Relaxed structures from a DFT study of an adlayer of NbCp on Si-terminated NbSi2(10-12)

They can include metastable forms and reference structures, such as a clean host or a free molecule. Learned potentials proposed many of the starting structures, and made any amorphous part.

A slab (C40H40Nb35Si60, net moment 2.2 μB), relaxed in rev-vdW-DF2 with the first 45 atoms held:
175
Lattice="14.3393 0 0 -4.658 10.7008 0 0 0 27.5" pbc="T T F"
Si 10.837 1.617 6
Si 6.56 2.243 6.037
Si -0.275 5.184 6
Si 9.787 5.81 6.037
Si 2.952 8.751 6
Si -1.325 9.377 6.037
Si 13.782 0.504 6.487
Si 2.67 4.071 6.487
Si 5.897 7.638 6.487
Nb 8.364 0.541 6.881
Si 4.105 1.081 6.863
Nb 11.592 4.108 6.881
Si 7.332 4.648 6.863
Nb 0.479 7.674 6.881
Si 10.559 8.215 6.863
Nb 0.284 2.986 7.313
Nb 3.511 6.553 7.313
Nb 6.738 10.12 7.313
Nb 1.702 0.082 7.744
Nb 4.929 3.648 7.744
Nb 8.156 7.215 7.744
Si 9.119 3.031 7.763
Si -1.993 6.598 7.763
Si 1.234 10.165 7.763
Si 12.238 1.901 8.138
Si 1.126 5.468 8.138
Si 4.353 9.035 8.138
Si 6.803 2.023 8.588
Si 2.526 2.649 8.626
Si 10.03 5.59 8.588
Si 5.753 6.216 8.626
Si -1.082 9.157 8.588
Si 8.981 9.783 8.626
Si 9.748 0.911 9.076
Si -1.364 4.478 9.076
Si 1.863 8.045 9.076
Nb 4.331 0.947 9.47
Si 0.071 1.487 9.451
Nb 7.558 4.514 9.47
Si 3.298 5.054 9.451
Nb 10.785 8.081 9.47
Si 6.525 8.621 9.451
Nb 10.589 3.393 9.901
Nb -0.523 6.96 9.901
Nb 2.704 10.526 9.901
Si 5.104 3.457 10.336
Nb 4.11 7.622 10.299
Si -2.803 10.554 10.326
Nb 12.011 0.499 10.412
Nb 0.915 4.023 10.356
Si 8.296 7.014 10.35
Si 8.201 2.301 10.712
Si 11.449 5.873 10.701
Si 0.31 9.418 10.704
Si 12.881 3.053 11.126
Si 2.825 2.418 11.172
Si 1.701 6.648 11.195
Si 9.277 9.558 11.164
Si 4.999 10.197 11.235
Si 5.986 6.022 11.258
Si 8.996 4.946 11.557
Si 5.687 1.341 11.703
Si -2.218 8.49 11.737
Nb 0.37 1.373 11.995
Nb 3.546 5.029 11.98
Si 10.295 1.916 12.122
Si -0.701 5.396 12.072
Nb 6.78 8.422 12.146
Si 2.554 8.999 12.155
Nb 9.835 7.332 12.445
Nb 3.316 0.193 12.464
Nb 6.527 3.779 12.54
Nb 11.203 4.339 12.759
Nb 0.008 7.921 12.806
Nb 7.933 0.924 12.893
Si 4.376 7.559 12.896
Si 1.413 3.591 13.043
Si 8.009 10.439 13.207
Si 12.467 2.073 13.33
Si 3.964 2.941 13.391
Si -3.85 9.995 13.466
Si 0.924 10.132 13.5
Si 8.853 3.812 13.63
Si 1.318 5.85 13.599
Si -2.224 6.54 13.566
Si 5.063 9.88 13.732
Si 7.793 6.214 13.787
Nb 5.265 5.594 14.229
Nb 5.774 1.583 14.53
Nb 2.125 1.534 14.597
H 8.825 1.312 14.91
Nb 8.856 8.438 14.979
Nb -2.44 8.52 15.028
H 2.615 4.655 15.122
Nb 10.152 5.728 15.14
H 0.563 8.313 15.069
H 3.055 7.398 15.268
H 6.143 8.341 15.376
C 7.905 1.169 15.535
H 11.814 0.177 15.564
H 13.597 1.375 15.57
H 2.818 9.643 15.585
C 3.393 5.183 15.659
H 0.24 3.871 15.784
H -1.033 6.2 15.83
H 9.419 2.702 15.934
H 12.007 3.253 15.902
C 3.54 6.605 15.868
C -0.132 8.295 15.944
C 0.22 1.644 15.995
C 0.734 2.958 16.114
H 7.356 3.306 16.101
C 6.83 8.69 16.144
C 2.83 10.587 16.147
C 7.15 2.246 16.174
C 7.429 10.009 16.188
H -0.467 10.497 16.216
H 4.634 3.463 16.347
C 9.849 3.596 16.349
C 4.518 4.537 16.264
C 11.238 3.856 16.375
C -0.942 7.148 16.369
C -0.779 9.488 16.436
C 1.191 0.757 16.556
C 4.746 6.788 16.604
H -3.574 10.387 16.588
C 1.989 2.877 16.77
C 5.34 5.537 16.835
Nb 1.331 6.631 16.769
Nb 5.092 10.469 16.785
C 6.377 0.237 16.99
C 2.289 1.523 17.027
H 5.076 7.742 16.997
C 7.647 7.823 16.962
C 6.208 1.62 17.055
H 2.593 3.71 17.084
C 9.186 4.589 17.117
H 7.482 6.77 17.126
C 8.543 9.923 17.066
C 11.439 5.006 17.16
C -1.977 7.7 17.234
H 8.122 4.649 17.313
C -1.798 9.087 17.328
H 13.745 0.069 17.449
H 6.231 5.349 17.427
H -1.925 5.372 17.445
H 3.173 1.158 17.542
C 8.681 8.603 17.522
H 1.131 10.207 17.532
C 10.166 5.479 17.607
H 5.516 2.136 17.721
H -2.665 7.164 17.864
H -2.382 9.731 17.977
H 9.442 8.27 18.224
H 8.461 2.051 18.327
H 11.155 2.054 18.336
H 9.971 6.313 18.272
C 9.095 1.197 18.548
C 10.517 1.199 18.546
H 3.457 5.411 18.567
H 3.228 8.089 18.631
C 2.529 5.964 18.696
C 2.412 7.382 18.719
H 0.982 4.338 18.797
C 1.226 5.397 18.785
C 1.028 7.703 18.831
C 0.299 6.471 18.887
H 0.591 8.696 18.895
C 3.988 10.579 18.862
C 6.286 10.585 18.869
H -0.772 6.373 19.028
C 5.143 9.756 19.035
H 2.955 10.279 19
H 7.312 10.251 18.959
H 5.165 8.707 19.323
